Relaxed structures: Pnma Cs2S(001) on Pnma CaSnO3(010)

2 cells of Cs2S(001) on 3 of CaSnO3(010), with [010] along [001]; the film is strained by +2.9% and +0.7% in the plane and −1.4% along its normal. The learned potential PET-MAD placed the film on the substrate, for up to three pairs of terminations. DFT then relaxed up to 6 Å on each side of the interface, with the rest of the substrate held and the rest of the film rigid, and the same atoms of each slab alone.

The interface (30 Ca, 32 Cs, 90 O, 16 S and 30 Sn atoms), relaxed in r2SCAN+rVV10:
198
Lattice="5.5101 0 0 0 17.0483 0 0 0 53.76" pbc="T T F"
O 3.226 2.615 7.362
O 5.038 5.455 7.364
O 3.226 8.298 7.362
O 5.038 11.138 7.364
O 3.226 13.981 7.362
O 5.038 16.821 7.364
Ca 2.883 0.353 7.552
Ca 5.385 3.196 7.552
Ca 2.883 6.036 7.552
Ca 5.385 8.879 7.552
Ca 2.883 11.719 7.552
Ca 5.385 14.562 7.552
O 1.038 1.751 8.928
O 1.718 4.591 8.929
O 1.038 7.433 8.928
O 1.718 10.274 8.929
O 1.038 13.116 8.928
O 1.718 15.957 8.929
Sn 0.018 0.011 9.32
Sn 2.738 2.852 9.319
Sn 0.018 5.694 9.32
Sn 2.738 8.534 9.319
Sn 0.018 11.377 9.32
Sn 2.738 14.217 9.319
O 3.804 1.102 9.741
O 4.463 3.944 9.741
O 3.804 6.785 9.741
O 4.463 9.626 9.741
O 3.804 12.468 9.741
O 4.463 15.309 9.741
O 0.571 0.222 11.294
Ca 5.439 2.531 11.308
O 2.184 3.063 11.294
Ca 2.826 5.372 11.308
O 0.571 5.904 11.294
Ca 5.439 8.214 11.308
O 2.184 8.746 11.294
Ca 2.826 11.055 11.308
O 0.571 11.587 11.294
Ca 5.439 13.897 11.308
O 2.184 14.428 11.294
Ca 2.826 16.738 11.308
O 3.842 1.141 12.837
O 4.423 3.982 12.837
O 3.842 6.824 12.837
O 4.423 9.665 12.837
O 3.842 12.507 12.837
O 4.423 15.348 12.837
Sn 0 0 13.263
Sn 2.755 2.841 13.263
Sn 0 5.683 13.263
Sn 2.755 8.524 13.263
Sn 0 11.366 13.263
Sn 2.755 14.207 13.263
O 1.087 1.7 13.688
O 1.668 4.542 13.688
O 1.087 7.383 13.688
O 1.668 10.224 13.688
O 1.087 13.066 13.688
O 1.668 15.907 13.688
Ca 2.678 0.306 15.234
O 3.325 2.624 15.234
Ca 0.077 3.147 15.234
O 4.94 5.465 15.234
Ca 2.678 5.989 15.234
O 3.325 8.307 15.234
Ca 0.077 8.83 15.234
O 4.94 11.148 15.234
Ca 2.678 11.672 15.234
O 3.325 13.989 15.234
Ca 0.077 14.513 15.234
O 4.94 16.831 15.234
O 1.087 1.7 16.78
O 1.668 4.542 16.78
O 1.087 7.383 16.78
O 1.668 10.224 16.78
O 1.087 13.066 16.78
O 1.668 15.907 16.78
Sn 0 0 17.205
Sn 2.755 2.841 17.205
Sn 0 5.683 17.205
Sn 2.755 8.524 17.205
Sn 0 11.366 17.205
Sn 2.755 14.207 17.205
O 3.842 1.141 17.631
O 4.423 3.982 17.631
O 3.842 6.824 17.631
O 4.423 9.665 17.631
O 3.842 12.507 17.631
O 4.423 15.348 17.631
O 0.57 0.218 19.177
Ca 5.433 2.535 19.177
O 2.185 3.059 19.177
Ca 2.832 5.377 19.177
O 0.57 5.9 19.177
Ca 5.433 8.218 19.177
O 2.185 8.742 19.177
Ca 2.832 11.059 19.177
O 0.57 11.583 19.177
Ca 5.433 13.901 19.177
O 2.185 14.424 19.177
Ca 2.832 16.742 19.177
O 3.872 1.159 20.65
O 4.393 9.683 20.65
O 4.446 3.989 20.722
O 3.87 6.822 20.733
O 3.819 12.514 20.722
O 4.396 15.346 20.733
Sn 5.506 -0.002 21.111
Sn 2.792 2.829 21.132
Sn 2.759 8.523 21.111
Sn 5.474 11.353 21.132
Sn 0.029 5.672 21.177
Sn 2.726 14.196 21.177
O 1.111 7.38 21.54
O 1.644 15.904 21.54
O 1.142 1.672 21.626
O 1.714 4.518 21.611
O 1.613 10.196 21.626
O 1.042 13.043 21.611
O 3.385 8.36 23.038
O 4.88 16.884 23.038
Ca 2.626 0.232 23.09
O 3.47 2.547 23.077
Ca 0.129 8.756 23.09
O 4.795 11.071 23.077
Ca 0.222 3.202 23.195
O 5.055 5.473 23.188
Ca 2.769 5.945 23.208
Ca 2.533 11.726 23.195
O 3.21 13.997 23.188
Ca 5.496 14.469 23.208
O 1.241 7.315 24.568
O 1.515 15.839 24.568
O 1.704 4.394 24.681
O 1.051 12.918 24.681
O 1.281 1.6 24.75
O 1.475 10.124 24.75
Sn 5.451 0.029 24.924
Sn 2.814 8.553 24.924
Sn 2.992 2.873 24.982
Sn 5.273 11.397 24.982
Sn 0.088 5.748 25.282
Sn 2.668 14.272 25.283
O 3.871 6.877 25.359
O 4.394 15.401 25.36
O 4.574 3.957 25.545
O 3.691 12.481 25.545
O 3.978 1.211 25.709
O 4.288 9.735 25.709
Cs 0.645 2.611 27.632
Cs 2.11 11.135 27.632
S 0.969 5.93 27.675
S 1.788 14.454 27.675
Cs 4.005 7.943 28.034
Cs 4.261 16.468 28.035
Cs 3.748 4.775 29.741
Cs 4.52 13.297 29.739
S 4.17 1.673 30.425
S 4.094 10.197 30.425
Cs 1.226 7.924 30.913
Cs 1.53 16.448 30.915
Cs 1.38 3.513 32.449
Cs 1.38 12.037 32.449
S 4.136 5.772 33.14
S 4.136 14.296 33.14
Cs 4.136 0.72 33.507
Cs 4.136 9.245 33.507
Cs 1.381 6.732 34.995
Cs 1.381 15.256 34.995
S 1.381 1.681 35.359
S 1.381 10.205 35.359
Cs 4.137 3.94 36.051
Cs 4.137 12.464 36.051
Cs 4.139 8.202 37.587
Cs 4.139 16.726 37.587
S 1.383 5.942 38.271
S 1.383 14.466 38.271
Cs 1.383 2.47 38.639
Cs 1.383 10.994 38.639
Cs 4.138 4.983 40.133
Cs 4.138 13.507 40.133
S 4.138 1.512 40.504
S 4.138 10.036 40.504
Cs 1.382 7.776 41.186
Cs 1.382 16.3 41.186
Cs 1.378 3.535 42.668
Cs 1.378 12.059 42.668
S 4.128 5.698 43.55
S 4.128 14.222 43.55
Cs 4.132 0.595 43.702
Cs 4.132 9.119 43.702
S 1.377 1.613 45.406
S 1.377 10.137 45.406
Cs 1.377 6.743 45.502
Cs 1.377 15.268 45.502
Cs 4.137 3.35 46.336
Cs 4.137 11.874 46.336

The strained slab of Pnma Cs2S(001) alone (32 Cs and 16 S atoms), relaxed in r2SCAN+rVV10:
48
Lattice="5.5101 0 0 0 17.0483 0 0 0 33.6" pbc="T T F"
Cs 4.143 7.534 7.349
Cs 4.143 16.058 7.349
Cs 1.386 2.379 8.179
S 1.388 5.782 8.207
Cs 1.386 10.903 8.179
S 1.388 14.306 8.207
Cs 4.143 4.754 9.913
Cs 4.143 13.278 9.913
S 4.142 1.34 10.073
S 4.142 9.865 10.073
Cs 1.387 7.695 10.959
Cs 1.387 16.219 10.959
Cs 1.389 3.418 12.43
Cs 1.389 11.942 12.43
S 4.145 5.678 13.121
S 4.145 14.202 13.121
Cs 4.145 0.626 13.488
Cs 4.145 9.15 13.488
Cs 1.391 6.637 14.976
Cs 1.391 15.161 14.976
S 1.391 1.586 15.341
S 1.391 10.11 15.341
Cs 4.146 3.846 16.033
Cs 4.146 12.37 16.033
Cs 4.148 8.107 17.569
Cs 4.148 16.631 17.569
S 1.393 5.847 18.253
S 1.393 14.371 18.253
Cs 1.393 2.375 18.62
Cs 1.393 10.899 18.62
Cs 4.147 4.889 20.115
Cs 4.147 13.413 20.115
S 4.147 1.417 20.485
S 4.147 9.941 20.485
Cs 1.391 7.681 21.167
Cs 1.391 16.205 21.167
Cs 1.387 3.441 22.65
Cs 1.387 11.965 22.65
S 4.137 5.603 23.532
S 4.137 14.127 23.532
Cs 4.141 0.5 23.683
Cs 4.141 9.025 23.683
S 1.387 1.518 25.387
S 1.387 10.043 25.387
Cs 1.387 6.649 25.484
Cs 1.387 15.173 25.484
Cs 4.147 3.255 26.317
Cs 4.147 11.779 26.317

The interface (30 Ca, 32 Cs, 90 O, 16 S and 30 Sn atoms), relaxed in r2SCAN+rVV10:
198
Lattice="5.5101 0 0 0 17.0483 0 0 0 53.76" pbc="T T F"
O 3.768 1.106 7.272
O 4.495 3.949 7.271
O 3.768 6.789 7.272
O 4.495 9.632 7.271
O 3.768 12.472 7.272
O 4.495 15.314 7.271
Sn 5.419 0.029 7.683
Sn 2.847 2.872 7.682
Sn 5.419 5.712 7.683
Sn 2.847 8.554 7.682
Sn 5.419 11.395 7.683
Sn 2.847 14.237 7.682
O 1.173 1.613 8.021
O 1.582 4.454 8.022
O 1.173 7.296 8.021
O 1.582 10.136 8.022
O 1.173 12.978 8.021
O 1.582 15.819 8.022
Ca 2.654 0.288 9.554
O 3.332 2.624 9.636
Ca 0.101 3.129 9.554
O 4.933 5.465 9.637
Ca 2.654 5.971 9.554
O 3.332 8.307 9.636
Ca 0.101 8.812 9.554
O 4.933 11.148 9.637
Ca 2.654 11.653 9.554
O 3.332 13.99 9.636
Ca 0.101 14.495 9.554
O 4.933 16.831 9.637
O 1.091 1.69 11.14
O 1.663 4.531 11.141
O 1.091 7.373 11.14
O 1.663 10.214 11.141
O 1.091 13.055 11.14
O 1.663 15.896 11.141
Sn 2.755 2.835 11.595
Sn 0 5.676 11.596
Sn 2.755 8.518 11.595
Sn 0 11.359 11.596
Sn 2.755 14.201 11.595
Sn 0 17.042 11.596
O 3.842 1.141 12.018
O 4.423 3.982 12.018
O 3.842 6.824 12.018
O 4.423 9.665 12.018
O 3.842 12.507 12.018
O 4.423 15.348 12.018
O 0.57 0.218 13.564
Ca 5.433 2.535 13.564
O 2.185 3.059 13.564
Ca 2.832 5.377 13.564
O 0.57 5.9 13.564
Ca 5.433 8.218 13.564
O 2.185 8.742 13.564
Ca 2.832 11.059 13.564
O 0.57 11.583 13.564
Ca 5.433 13.901 13.564
O 2.185 14.424 13.564
Ca 2.832 16.742 13.564
O 3.842 1.141 15.11
O 4.423 3.982 15.11
O 3.842 6.824 15.11
O 4.423 9.665 15.11
O 3.842 12.507 15.11
O 4.423 15.348 15.11
Sn 0 0 15.536
Sn 2.755 2.841 15.536
Sn 0 5.683 15.536
Sn 2.755 8.524 15.536
Sn 0 11.366 15.536
Sn 2.755 14.207 15.536
O 1.087 1.7 15.961
O 1.668 4.542 15.961
O 1.087 7.383 15.961
O 1.668 10.224 15.961
O 1.087 13.066 15.961
O 1.668 15.907 15.961
Ca 2.678 0.306 17.507
O 3.325 2.624 17.507
Ca 0.077 3.147 17.507
O 4.94 5.465 17.507
Ca 2.678 5.989 17.507
O 3.325 8.307 17.507
Ca 0.077 8.83 17.507
O 4.94 11.148 17.507
Ca 2.678 11.672 17.507
O 3.325 13.989 17.507
Ca 0.077 14.513 17.507
O 4.94 16.831 17.507
O 1.087 1.7 19.053
O 1.668 4.542 19.053
O 1.087 7.383 19.053
O 1.668 10.224 19.053
O 1.087 13.066 19.053
O 1.668 15.907 19.053
Sn 0 0 19.478
Sn 2.755 2.841 19.478
Sn 0 5.683 19.478
Sn 2.755 8.524 19.478
Sn 0 11.366 19.478
Sn 2.755 14.207 19.478
O 3.842 1.141 19.904
O 4.423 3.982 19.904
O 3.842 6.824 19.904
O 4.423 9.665 19.904
O 3.842 12.507 19.904
O 4.423 15.348 19.904
Ca 5.405 2.528 21.434
O 2.157 3.059 21.437
Ca 2.821 5.358 21.408
O 0.574 5.918 21.449
Ca 5.461 8.225 21.421
Ca 2.86 11.053 21.434
O 0.598 11.583 21.437
Ca 5.444 13.883 21.409
O 2.181 14.442 21.449
Ca 2.805 16.749 21.421
O 0.551 0.219 21.46
O 2.204 8.743 21.46
O 3.798 1.165 22.93
O 3.825 6.774 22.947
O 4.468 9.689 22.93
O 4.44 15.298 22.947
O 4.419 3.965 23.013
O 3.847 12.489 23.014
Sn 5.442 0.021 23.43
Sn 2.696 2.831 23.414
Sn 0.016 5.714 23.432
Sn 2.823 8.545 23.43
Sn 0.059 11.355 23.414
Sn 2.739 14.239 23.433
O 1.667 4.563 23.774
O 1.088 13.087 23.773
O 1.016 1.712 23.851
O 1.116 7.404 23.895
O 1.739 10.236 23.851
O 1.639 15.928 23.895
Ca 2.853 6.035 25.015
Ca 5.412 14.558 25.015
Ca 5.295 3.153 25.12
Ca 2.971 11.677 25.119
O 3.459 8.25 25.311
O 4.806 16.773 25.311
Ca 2.623 0.423 25.433
O 3.132 2.691 25.404
O 5.016 5.404 25.405
Ca 0.133 8.946 25.432
O 5.134 11.215 25.404
O 3.248 13.928 25.405
Cs 4.111 6.831 27.914
Cs 4.157 15.359 27.915
S 1.596 0.313 28.181
Cs 1.787 3.675 28.157
S 1.164 8.826 28.181
Cs 0.977 12.186 28.158
Cs 4.333 1.312 30.01
Cs 3.937 9.835 30.009
S 4.269 4.576 30.41
S 4.011 13.099 30.409
Cs 1.346 6.886 31.089
Cs 1.422 15.415 31.089
Cs 1.378 2.622 32.574
Cs 1.378 11.146 32.574
S 4.135 0.362 33.266
S 4.135 8.886 33.266
Cs 4.134 5.414 33.632
Cs 4.134 13.938 33.632
Cs 1.38 7.927 35.12
Cs 1.38 16.451 35.12
S 1.38 4.454 35.485
S 1.38 12.978 35.485
Cs 4.136 2.194 36.177
Cs 4.136 10.718 36.177
Cs 4.138 6.457 37.712
Cs 4.138 14.981 37.712
S 1.382 0.193 38.397
S 1.382 8.717 38.397
Cs 1.382 3.664 38.764
Cs 1.382 12.188 38.764
Cs 4.137 1.151 40.259
Cs 4.137 9.675 40.259
S 4.137 4.623 40.629
S 4.137 13.147 40.629
Cs 1.381 6.883 41.311
Cs 1.381 15.407 41.311
Cs 1.377 2.599 42.794
Cs 1.377 11.123 42.794
S 4.127 0.437 43.676
S 4.127 8.961 43.676
Cs 4.131 5.539 43.827
Cs 4.131 14.063 43.827
S 1.376 4.521 45.531
S 1.376 13.045 45.531
Cs 1.376 7.915 45.628
Cs 1.376 16.439 45.628
Cs 4.136 2.784 46.461
Cs 4.136 11.309 46.461
